Relaxed surfaces of CaMnSi (P4/nmm)

Miller indices refer to the conventional cell with roughly a = 4.2 Å, c = 7.1 Å. A slab's termination, or an adsorbate's site, needn't be the most stable one. Unless it was free, the lattice is the bulk crystal's, which may come from another functional.

A (001) slab (4 Ca, 4 Mn and 4 Si atoms), relaxed in RPBE:
12
Lattice="4.1833 0 0 0 4.1833 0 0 0 26.9368" pbc="T T F"
Ca 1.046 1.046 7.532
Si 3.137 3.137 8.455
Mn 3.137 1.046 9.885
Mn 1.046 3.137 9.885
Si 1.046 1.046 11.321
Ca 3.137 3.137 12.25
Ca 1.046 1.046 14.687
Si 3.137 3.137 15.616
Mn 3.137 1.046 17.051
Mn 1.046 3.137 17.052
Si 1.046 1.046 18.482
Ca 3.137 3.137 19.405

A (001) slab with N added as an adsorbate (8 Ca, 8 Mn, 1 N and 8 Si atoms, net moment 0.2 μB), relaxed in RPBE with the first 16 atoms held:
25
Lattice="4.1833 4.1833 0 -4.1833 4.1833 0 0 0 26.9368" pbc="T T F"
Ca 1.046 1.046 6.282
Ca 1.046 5.229 6.282
Si -1.046 3.137 7.205
Si 3.137 3.137 7.205
Mn -1.046 1.046 8.635
Mn -3.137 3.137 8.635
Mn 1.046 3.137 8.635
Mn -1.046 5.229 8.635
Si 1.046 1.046 10.071
Si 1.046 5.229 10.071
Ca -1.046 3.137 11
Ca 3.137 3.137 11
Ca 1.046 1.046 13.437
Ca 1.046 5.229 13.437
Si -1.046 3.137 14.366
Si 3.137 3.137 14.366
Mn -3.127 3.14 15.78
Mn 1.056 3.135 15.78
Mn -1.064 5.229 15.824
Mn 3.101 5.229 15.757
Si -3.094 5.229 17.18
Si 0.995 5.229 17.174
Ca -0.939 2.948 18.316
Ca 3.244 3.327 18.316
N 0.327 1.045 18.739

A (001) slab (8 Ca, 8 Mn and 8 Si atoms), relaxed in RPBE with the first 16 atoms held:
24
Lattice="4.1833 4.1833 0 -4.1833 4.1833 0 0 0 26.9368" pbc="T T F"
Ca 1.046 1.046 6.282
Ca 1.046 5.229 6.282
Si -1.046 3.137 7.205
Si 3.137 3.137 7.205
Mn -1.046 1.046 8.635
Mn -3.137 3.137 8.635
Mn 1.046 3.137 8.635
Mn -1.046 5.229 8.635
Si 1.046 1.046 10.071
Si 1.046 5.229 10.071
Ca -1.046 3.137 11
Ca 3.137 3.137 11
Ca 1.046 1.046 13.437
Ca 1.046 5.229 13.437
Si -1.046 3.137 14.366
Si 3.137 3.137 14.366
Mn -1.045 1.046 15.8
Mn -3.138 3.138 15.801
Mn 1.045 3.137 15.801
Mn -1.047 5.229 15.802
Si 1.045 1.046 17.235
Si 1.045 5.229 17.232
Ca -1.046 3.134 18.151
Ca 3.137 3.141 18.151
